Relaxed structures from a DFT study of interstitial F at the prismatic ⟨a⟩ edge dislocation in Ru (P63/mmc)

They can include metastable forms and reference structures, such as a clean host or a free molecule. Learned potentials proposed many of the starting structures, and made any amorphous part.

The defect in the dipole's cell (FRu648), relaxed in PBEsol with the first 430 atoms held:
649
Lattice="36.5623 0 0 1.2785 27.9945 0 0 0 8.4954" pbc="T T T"
Ru 33.139 1.44 0.001
Ru 16.396 1.511 0.001
Ru 13.59 1.647 0.001
Ru 35.95 1.571 0.001
Ru 2.203 1.706 0.001
Ru 5.069 1.844 0.001
Ru 10.767 1.772 0.001
Ru 7.897 1.909 0.001
Ru 17.89 3.741 0.001
Ru 31.65 3.666 0.001
Ru 34.426 3.784 0.001
Ru 0.657 3.914 0.001
Ru 15.121 3.865 0.001
Ru 12.313 3.998 0.001
Ru 3.474 4.056 0.001
Ru 9.509 4.143 0.001
Ru 6.395 4.243 0.001
Ru 22.066 5.915 0.001
Ru 24.777 5.869 0.001
Ru 27.488 5.876 0.001
Ru 30.207 5.932 0.001
Ru 19.352 6 0.001
Ru 32.933 6.026 0.001
Ru 16.627 6.112 0.001
Ru 35.669 6.143 0.001
Ru 13.882 6.231 0.001
Ru 1.887 6.271 0.001
Ru 4.671 6.44 0
Ru 8.126 6.424 0.002
Ru 11.076 6.373 0.001
Ru 23.445 8.224 0.001
Ru 26.122 8.202 0.002
Ru 28.802 8.229 0.001
Ru 20.774 8.295 0.001
Ru 31.477 8.304 0.001
Ru 18.115 8.397 0.001
Ru 34.137 8.417 0.001
Ru 15.479 8.521 0.001
Ru 36.764 8.554 0.001
Ru 2.775 8.739 0.001
Ru 12.884 8.674 0.001
Ru 5.314 8.927 0
Ru 10.343 8.872 0.001
Ru 7.816 8.973 0
Ru 24.787 10.545 0.002
Ru 27.44 10.544 0.001
Ru 22.142 10.601 0.001
Ru 30.089 10.6 0.002
Ru 19.509 10.702 0.001
Ru 32.725 10.705 0.001
Ru 16.89 10.828 0.001
Ru 35.343 10.842 0.001
Ru 1.378 11.002 0.001
Ru 14.286 10.968 0.001
Ru 11.699 11.111 0
Ru 3.963 11.15 0
Ru 9.12 11.232 0
Ru 6.54 11.268 0
Ru 20.863 13.015 0.002
Ru 31.356 13.002 0.001
Ru 18.256 13.143 0.001
Ru 33.964 13.14 0.001
Ru 15.657 13.281 0.001
Ru 36.562 13.297 0.001
Ru 2.6 13.446 0.001
Ru 13.059 13.422 0.001
Ru 10.453 13.534 0
Ru 5.211 13.555 0
Ru 7.834 13.588 0
Ru 17.01 15.596 0.001
Ru 35.2 15.591 0.001
Ru 1.245 15.732 0.001
Ru 14.404 15.726 0.001
Ru 3.868 15.844 0.001
Ru 11.784 15.834 0.001
Ru 6.508 15.903 0
Ru 9.151 15.898 0
Ru 15.769 18.034 0.001
Ru 36.43 18.025 0.001
Ru 2.503 18.141 0.001
Ru 13.133 18.141 0.001
Ru 5.159 18.216 0.001
Ru 7.822 18.243 0
Ru 10.483 18.217 0.001
Ru 1.092 20.422 0.001
Ru 14.523 20.439 0.001
Ru 3.776 20.514 0.001
Ru 11.845 20.524 0.001
Ru 6.469 20.566 0.001
Ru 9.158 20.57 0.001
Ru 2.343 22.786 0.001
Ru 13.249 22.813 0.001
Ru 5.077 22.868 0.001
Ru 7.804 22.904 0.001
Ru 10.526 22.884 0.001
Ru 37.432 25.022 0.001
Ru 3.651 25.136 0.001
Ru 14.694 25.067 0.001
Ru 6.417 25.216 0.001
Ru 9.171 25.229 0.001
Ru 11.925 25.176 0.001
Ru 35.924 27.229 0.001
Ru 16.175 27.292 0.001
Ru 2.173 27.36 0.001
Ru 13.38 27.418 0.001
Ru 4.981 27.483 0.001
Ru 10.567 27.534 0.001
Ru 7.786 27.562 0.001
Ru 14.957 0.839 2.125
Ru 34.579 0.771 2.125
Ru 0.827 0.902 2.125
Ru 3.659 1.037 2.125
Ru 12.157 0.965 2.125
Ru 6.496 1.134 2.125
Ru 9.307 1.102 2.125
Ru 16.472 3.05 2.125
Ru 33.07 2.978 2.125
Ru 35.86 3.106 2.125
Ru 2.108 3.243 2.125
Ru 13.678 3.187 2.125
Ru 10.872 3.315 2.124
Ru 4.968 3.399 2.125
Ru 7.934 3.515 2.124
Ru 23.413 5.112 2.125
Ru 26.134 5.093 2.125
Ru 28.861 5.13 2.125
Ru 20.689 5.183 2.125
Ru 31.595 5.213 2.125
Ru 17.957 5.288 2.125
Ru 34.339 5.323 2.125
Ru 0.541 5.446 2.125
Ru 15.217 5.404 2.125
Ru 12.43 5.527 2.125
Ru 3.346 5.568 2.125
Ru 6.318 5.638 2.125
Ru 9.603 5.611 2.124
Ru 24.779 7.427 2.125
Ru 27.469 7.432 2.125
Ru 22.092 7.472 2.125
Ru 30.161 7.484 2.125
Ru 19.414 7.556 2.125
Ru 32.845 7.577 2.125
Ru 16.748 7.666 2.125
Ru 35.508 7.695 2.125
Ru 1.57 7.84 2.125
Ru 14.112 7.795 2.125
Ru 4.108 8.04 2.125
Ru 6.596 8.019 2.122
Ru 11.534 7.96 2.124
Ru 9.025 8.075 2.125
Ru 23.453 9.779 2.125
Ru 26.115 9.755 2.125
Ru 28.778 9.782 2.125
Ru 20.803 9.855 2.125
Ru 31.433 9.858 2.125
Ru 18.169 9.961 2.125
Ru 34.069 9.974 2.125
Ru 15.552 10.085 2.125
Ru 36.681 10.11 2.125
Ru 12.957 10.219 2.124
Ru 2.706 10.267 2.124
Ru 5.28 10.43 2.124
Ru 10.38 10.374 2.124
Ru 7.823 10.495 2.124
Ru 22.152 12.162 2.125
Ru 30.068 12.155 2.125
Ru 19.533 12.269 2.125
Ru 32.691 12.267 2.125
Ru 16.926 12.399 2.125
Ru 35.298 12.409 2.125
Ru 14.328 12.541 2.125
Ru 1.331 12.571 2.125
Ru 3.927 12.704 2.124
Ru 11.735 12.678 2.124
Ru 6.529 12.803 2.124
Ru 9.135 12.777 2.124
Ru 18.28 14.714 2.125
Ru 33.936 14.703 2.125
Ru 15.679 14.852 2.125
Ru 36.534 14.86 2.125
Ru 2.579 14.997 2.124
Ru 13.073 14.981 2.124
Ru 5.198 15.096 2.124
Ru 7.83 15.126 2.124
Ru 10.457 15.081 2.124
Ru 1.212 17.295 2.125
Ru 14.427 17.294 2.125
Ru 3.847 17.399 2.124
Ru 11.796 17.395 2.124
Ru 6.497 17.454 2.124
Ru 9.149 17.451 2.124
Ru 15.822 19.598 2.125
Ru 36.362 19.583 2.125
Ru 2.46 19.695 2.125
Ru 13.163 19.7 2.124
Ru 5.136 19.769 2.124
Ru 7.815 19.795 2.124
Ru 10.493 19.772 2.124
Ru 1.005 21.973 2.125
Ru 14.585 21.995 2.125
Ru 3.73 22.066 2.125
Ru 6.45 22.121 2.124
Ru 9.16 22.127 2.124
Ru 11.872 22.081 2.124
Ru 2.289 24.333 2.125
Ru 5.052 24.422 2.124
Ru 10.537 24.442 2.125
Ru 13.284 24.367 2.125
Ru 7.796 24.463 2.124
Ru 14.748 26.611 2.125
Ru 37.363 26.559 2.125
Ru 3.606 26.682 2.125
Ru 11.949 26.733 2.125
Ru 6.4 26.777 2.125
Ru 9.174 26.795 2.124
Ru 33.139 1.44 4.249
Ru 16.396 1.511 4.249
Ru 13.59 1.647 4.249
Ru 35.95 1.571 4.249
Ru 2.203 1.706 4.249
Ru 5.069 1.844 4.248
Ru 10.767 1.772 4.249
Ru 7.897 1.909 4.248
Ru 17.89 3.741 4.249
Ru 31.65 3.666 4.249
Ru 34.426 3.784 4.249
Ru 0.657 3.914 4.249
Ru 15.121 3.864 4.249
Ru 12.313 3.998 4.249
Ru 3.474 4.056 4.248
Ru 9.509 4.143 4.249
Ru 6.395 4.243 4.249
Ru 22.066 5.915 4.249
Ru 24.777 5.869 4.249
Ru 27.488 5.876 4.249
Ru 30.207 5.932 4.249
Ru 19.352 6 4.249
Ru 32.933 6.026 4.249
Ru 16.627 6.112 4.249
Ru 35.669 6.143 4.249
Ru 13.882 6.231 4.248
Ru 1.887 6.271 4.248
Ru 4.671 6.439 4.248
Ru 8.126 6.424 4.25
Ru 11.076 6.373 4.249
Ru 23.445 8.224 4.249
Ru 26.122 8.202 4.249
Ru 28.802 8.229 4.249
Ru 20.774 8.295 4.249
Ru 31.477 8.304 4.249
Ru 18.115 8.397 4.249
Ru 34.137 8.417 4.249
Ru 15.479 8.521 4.249
Ru 36.764 8.554 4.249
Ru 2.775 8.739 4.248
Ru 12.884 8.674 4.248
Ru 5.314 8.927 4.248
Ru 10.343 8.872 4.249
Ru 7.816 8.973 4.247
Ru 24.787 10.545 4.249
Ru 27.44 10.544 4.249
Ru 22.142 10.601 4.249
Ru 30.089 10.6 4.249
Ru 19.509 10.702 4.249
Ru 32.725 10.705 4.249
Ru 16.89 10.828 4.249
Ru 35.343 10.842 4.249
Ru 1.378 11.002 4.248
Ru 14.286 10.968 4.249
Ru 11.699 11.111 4.248
Ru 3.963 11.15 4.248
Ru 9.12 11.232 4.248
Ru 6.54 11.268 4.248
Ru 20.863 13.015 4.249
Ru 31.356 13.002 4.249
Ru 18.256 13.143 4.249
Ru 33.964 13.14 4.249
Ru 15.657 13.281 4.249
Ru 36.562 13.297 4.249
Ru 2.6 13.446 4.248
Ru 13.059 13.422 4.248
Ru 10.453 13.534 4.248
Ru 5.211 13.555 4.248
Ru 7.834 13.588 4.248
Ru 17.01 15.596 4.249
Ru 35.2 15.591 4.249
Ru 1.245 15.732 4.248
Ru 14.404 15.726 4.248
Ru 3.868 15.844 4.248
Ru 11.784 15.834 4.248
Ru 6.508 15.903 4.248
Ru 9.151 15.898 4.248
Ru 15.769 18.034 4.249
Ru 36.43 18.025 4.249
Ru 2.503 18.141 4.248
Ru 13.133 18.141 4.248
Ru 5.159 18.216 4.248
Ru 7.822 18.243 4.248
Ru 10.483 18.217 4.248
Ru 1.092 20.422 4.249
Ru 14.523 20.439 4.248
Ru 3.776 20.514 4.248
Ru 11.845 20.524 4.248
Ru 6.469 20.566 4.248
Ru 9.158 20.57 4.248
Ru 2.343 22.786 4.249
Ru 13.249 22.813 4.248
Ru 5.077 22.868 4.248
Ru 7.804 22.904 4.248
Ru 10.526 22.884 4.248
Ru 37.432 25.022 4.249
Ru 3.651 25.136 4.249
Ru 14.694 25.067 4.249
Ru 6.417 25.216 4.248
Ru 9.171 25.229 4.248
Ru 11.925 25.176 4.248
Ru 35.924 27.229 4.249
Ru 16.175 27.292 4.249
Ru 2.173 27.36 4.249
Ru 13.38 27.418 4.249
Ru 4.981 27.483 4.249
Ru 10.567 27.534 4.248
Ru 7.786 27.562 4.248
Ru 14.957 0.839 6.372
Ru 34.579 0.771 6.373
Ru 0.827 0.902 6.372
Ru 3.659 1.037 6.372
Ru 12.157 0.965 6.373
Ru 6.496 1.134 6.372
Ru 9.307 1.102 6.372
Ru 16.472 3.05 6.373
Ru 33.07 2.978 6.373
Ru 35.86 3.106 6.372
Ru 2.108 3.243 6.372
Ru 13.678 3.187 6.373
Ru 10.872 3.315 6.372
Ru 4.968 3.399 6.372
Ru 7.934 3.515 6.372
Ru 23.413 5.112 6.373
Ru 26.134 5.093 6.373
Ru 28.861 5.13 6.373
Ru 20.689 5.183 6.373
Ru 31.595 5.213 6.373
Ru 17.957 5.288 6.373
Ru 34.339 5.323 6.372
Ru 0.541 5.446 6.372
Ru 15.217 5.404 6.373
Ru 12.43 5.527 6.373
Ru 3.346 5.568 6.373
Ru 6.318 5.638 6.373
Ru 9.602 5.611 6.372
Ru 24.779 7.427 6.373
Ru 27.469 7.432 6.373
Ru 22.092 7.472 6.373
Ru 30.161 7.484 6.373
Ru 19.414 7.556 6.373
Ru 32.845 7.577 6.372
Ru 16.748 7.666 6.373
Ru 35.508 7.695 6.373
Ru 1.57 7.84 6.373
Ru 14.112 7.795 6.372
Ru 4.108 8.04 6.372
Ru 6.596 8.019 6.37
Ru 11.534 7.96 6.372
Ru 9.025 8.075 6.372
Ru 23.453 9.779 6.373
Ru 26.115 9.755 6.373
Ru 28.778 9.782 6.373
Ru 20.803 9.855 6.373
Ru 31.433 9.858 6.373
Ru 18.169 9.961 6.373
Ru 34.069 9.974 6.373
Ru 15.552 10.085 6.372
Ru 36.681 10.11 6.372
Ru 12.957 10.219 6.372
Ru 2.706 10.267 6.372
Ru 5.28 10.43 6.371
Ru 10.38 10.374 6.372
Ru 7.823 10.495 6.371
Ru 22.152 12.162 6.373
Ru 30.068 12.155 6.373
Ru 19.533 12.269 6.373
Ru 32.691 12.267 6.373
Ru 16.926 12.399 6.372
Ru 35.298 12.409 6.372
Ru 14.328 12.541 6.372
Ru 1.331 12.571 6.372
Ru 3.927 12.704 6.372
Ru 11.735 12.678 6.372
Ru 6.529 12.803 6.371
Ru 9.135 12.777 6.371
Ru 18.28 14.714 6.372
Ru 33.936 14.703 6.373
Ru 15.679 14.852 6.372
Ru 36.534 14.86 6.372
Ru 2.579 14.997 6.372
Ru 13.073 14.981 6.372
Ru 5.198 15.096 6.371
Ru 7.83 15.126 6.372
Ru 10.457 15.081 6.371
Ru 1.212 17.295 6.372
Ru 14.427 17.294 6.372
Ru 3.847 17.399 6.372
Ru 11.796 17.395 6.372
Ru 6.497 17.454 6.372
Ru 9.149 17.451 6.372
Ru 15.822 19.598 6.372
Ru 36.362 19.583 6.372
Ru 2.46 19.695 6.372
Ru 13.163 19.7 6.372
Ru 5.136 19.769 6.372
Ru 7.815 19.795 6.372
Ru 10.493 19.772 6.372
Ru 1.005 21.973 6.372
Ru 14.585 21.995 6.372
Ru 3.73 22.066 6.372
Ru 6.45 22.121 6.372
Ru 9.16 22.127 6.372
Ru 11.872 22.081 6.372
Ru 2.289 24.333 6.372
Ru 5.052 24.422 6.372
Ru 10.537 24.442 6.372
Ru 13.284 24.367 6.372
Ru 7.796 24.463 6.372
Ru 14.748 26.611 6.372
Ru 37.363 26.559 6.372
Ru 3.606 26.682 6.372
Ru 11.949 26.733 6.372
Ru 6.4 26.777 6.372
Ru 9.174 26.795 6.372
Ru 21.992 1.249 0
Ru 24.769 1.183 0.001
Ru 27.545 1.214 -0.001
Ru 30.345 1.327 0.001
Ru 19.192 1.383 0
Ru 23.404 3.543 0.001
Ru 26.14 3.525 0.001
Ru 20.661 3.622 0.001
Ru 28.883 3.573 0.001
Ru 23.479 12.915 0.002
Ru 26.107 12.873 0.003
Ru 28.738 12.908 0.002
Ru 24.796 15.218 0.003
Ru 27.406 15.209 0.003
Ru 22.197 15.316 0.003
Ru 30.009 15.298 0.003
Ru 19.606 15.45 0.002
Ru 32.602 15.435 0.002
Ru 26.097 17.495 0.004
Ru 23.541 17.615 0.004
Ru 28.653 17.589 0.003
Ru 31.234 17.728 0.004
Ru 20.96 17.756 0.003
Ru 18.375 17.904 0.002
Ru 33.818 17.886 0.002
Ru 24.879 19.924 0.04
Ru 27.314 19.899 0.033
Ru 19.797 20.193 0.001
Ru 32.38 20.164 0
Ru 17.175 20.328 0.001
Ru 35 20.303 0.001
Ru 21.417 22.465 0.001
Ru 18.668 22.589 0
Ru 33.476 22.553 0
Ru 15.966 22.71 0.001
Ru 36.181 22.678 0.001
Ru 26.027 24.544 0.016
Ru 29.079 24.634 0
Ru 23.023 24.673 0.001
Ru 34.671 24.904 0.001
Ru 17.45 24.951 0.001
Ru 24.677 26.829 0
Ru 33.132 27.109 0
Ru 18.972 27.163 0.001
Ru 28.139 22.119 0.067
Ru 24.025 22.174 0.058
Ru 23.384 0.429 2.124
Ru 26.152 0.411 2.124
Ru 28.974 0.524 2.12
Ru 20.559 0.57 2.12
Ru 31.773 0.648 2.123
Ru 17.764 0.706 2.124
Ru 22.021 2.806 2.126
Ru 24.77 2.753 2.126
Ru 27.518 2.773 2.125
Ru 19.249 2.926 2.125
Ru 30.289 2.868 2.125
Ru 24.787 12.1 2.126
Ru 27.43 12.098 2.126
Ru 26.101 14.415 2.128
Ru 23.48 14.46 2.127
Ru 28.725 14.451 2.127
Ru 20.874 14.569 2.127
Ru 31.335 14.556 2.127
Ru 27.389 16.745 2.129
Ru 24.803 16.76 2.129
Ru 22.226 16.882 2.124
Ru 29.968 16.861 2.125
Ru 19.637 17.014 2.127
Ru 32.56 16.995 2.128
Ru 17.04 17.163 2.126
Ru 35.157 17.155 2.125
Ru 26.096 19.04 2.129
Ru 23.563 19.122 2.121
Ru 28.621 19.09 2.122
Ru 21.026 19.315 2.127
Ru 31.157 19.284 2.127
Ru 33.738 19.445 2.126
Ru 18.441 19.469 2.126
Ru 29.51 21.525 2.148
Ru 22.646 21.564 2.141
Ru 32.149 21.732 2.124
Ru 19.995 21.763 2.123
Ru 17.276 21.879 2.127
Ru 34.875 21.85 2.127
Ru 24.367 23.802 2.102
Ru 27.72 23.763 2.096
Ru 21.589 24 2.124
Ru 30.524 23.964 2.124
Ru 18.79 24.134 2.123
Ru 33.331 24.094 2.123
Ru 36.091 24.217 2.125
Ru 16.038 24.256 2.125
Ru 26.048 26.001 2.147
Ru 23.172 26.198 2.126
Ru 28.916 26.158 2.123
Ru 31.771 26.306 2.122
Ru 20.331 26.351 2.122
Ru 34.569 26.437 2.124
Ru 17.536 26.489 2.124
Ru 25.982 21.619 2.433
Ru 22 1.239 4.248
Ru 24.77 1.179 4.248
Ru 27.539 1.206 4.248
Ru 30.344 1.327 4.248
Ru 19.193 1.384 4.248
Ru 23.404 3.545 4.248
Ru 26.14 3.527 4.249
Ru 20.659 3.623 4.249
Ru 28.884 3.574 4.248
Ru 19.606 15.448 4.25
Ru 32.602 15.433 4.25
Ru 18.376 17.903 4.249
Ru 33.817 17.885 4.249
Ru 24.886 19.907 4.232
Ru 27.306 19.912 4.239
Ru 17.175 20.327 4.249
Ru 34.999 20.301 4.249
Ru 24.159 22.338 4.199
Ru 27.92 22.319 4.188
Ru 30.722 22.434 4.247
Ru 21.41 22.463 4.248
Ru 18.681 22.59 4.249
Ru 33.458 22.556 4.248
Ru 15.965 22.711 4.249
Ru 36.183 22.678 4.249
Ru 29.088 24.638 4.229
Ru 23.012 24.678 4.232
Ru 20.231 24.817 4.247
Ru 31.883 24.775 4.246
Ru 34.671 24.903 4.248
Ru 17.449 24.95 4.248
Ru 24.644 26.839 4.245
Ru 27.45 26.819 4.244
Ru 21.77 27.028 4.248
Ru 30.323 26.983 4.247
Ru 33.132 27.109 4.247
Ru 18.972 27.162 4.248
Ru 23.478 12.914 4.25
Ru 26.107 12.874 4.25
Ru 28.738 12.908 4.25
Ru 24.796 15.217 4.253
Ru 27.406 15.208 4.252
Ru 22.196 15.315 4.251
Ru 30.009 15.3 4.251
Ru 26.097 17.505 4.255
Ru 23.543 17.617 4.255
Ru 28.648 17.595 4.254
Ru 31.228 17.738 4.251
Ru 20.965 17.762 4.251
Ru 22.374 20.019 4.256
Ru 29.815 19.976 4.257
Ru 19.8 20.2 4.25
Ru 32.376 20.168 4.251
Ru 26.052 24.323 4.292
Ru 26.019 21.686 5.813
Ru 29.469 21.539 6.35
Ru 24.291 23.8 6.337
Ru 27.815 23.763 6.325
Ru 26.048 26.015 6.347
Ru 23.382 0.425 6.372
Ru 26.155 0.407 6.371
Ru 28.976 0.525 6.373
Ru 20.559 0.571 6.374
Ru 31.773 0.648 6.372
Ru 17.765 0.706 6.372
Ru 22.021 2.806 6.371
Ru 24.769 2.752 6.372
Ru 27.519 2.773 6.371
Ru 19.249 2.926 6.372
Ru 30.289 2.868 6.372
Ru 24.787 12.1 6.374
Ru 27.429 12.099 6.374
Ru 26.101 14.415 6.374
Ru 23.482 14.463 6.374
Ru 28.723 14.454 6.374
Ru 20.875 14.57 6.373
Ru 31.334 14.557 6.373
Ru 24.805 16.768 6.376
Ru 27.386 16.754 6.377
Ru 22.227 16.885 6.379
Ru 29.966 16.863 6.378
Ru 19.637 17.016 6.373
Ru 32.558 16.997 6.372
Ru 17.04 17.163 6.373
Ru 35.157 17.155 6.373
Ru 23.578 19.133 6.385
Ru 26.091 19.092 6.383
Ru 28.606 19.1 6.383
Ru 21.026 19.31 6.374
Ru 31.157 19.277 6.375
Ru 33.738 19.445 6.372
Ru 18.441 19.47 6.372
Ru 22.674 21.572 6.356
Ru 32.143 21.732 6.371
Ru 20 21.763 6.373
Ru 17.278 21.879 6.371
Ru 34.872 21.851 6.37
Ru 21.589 24.004 6.371
Ru 30.523 23.968 6.371
Ru 18.787 24.133 6.372
Ru 33.334 24.093 6.372
Ru 36.09 24.217 6.372
Ru 16.039 24.257 6.372
Ru 23.176 26.189 6.37
Ru 28.913 26.151 6.37
Ru 31.775 26.306 6.372
Ru 20.327 26.351 6.372
Ru 34.569 26.437 6.372
Ru 17.536 26.489 6.372
F 26.102 22.415 7.906
Ru 22.359 20.041 8.49
Ru 29.826 20.007 8.488
Ru 30.728 22.434 8.494
Ru 20.227 24.813 8.494
Ru 31.887 24.772 8.493
Ru 27.421 26.809 8.495
Ru 21.781 27.017 8.494
Ru 30.313 26.972 8.493
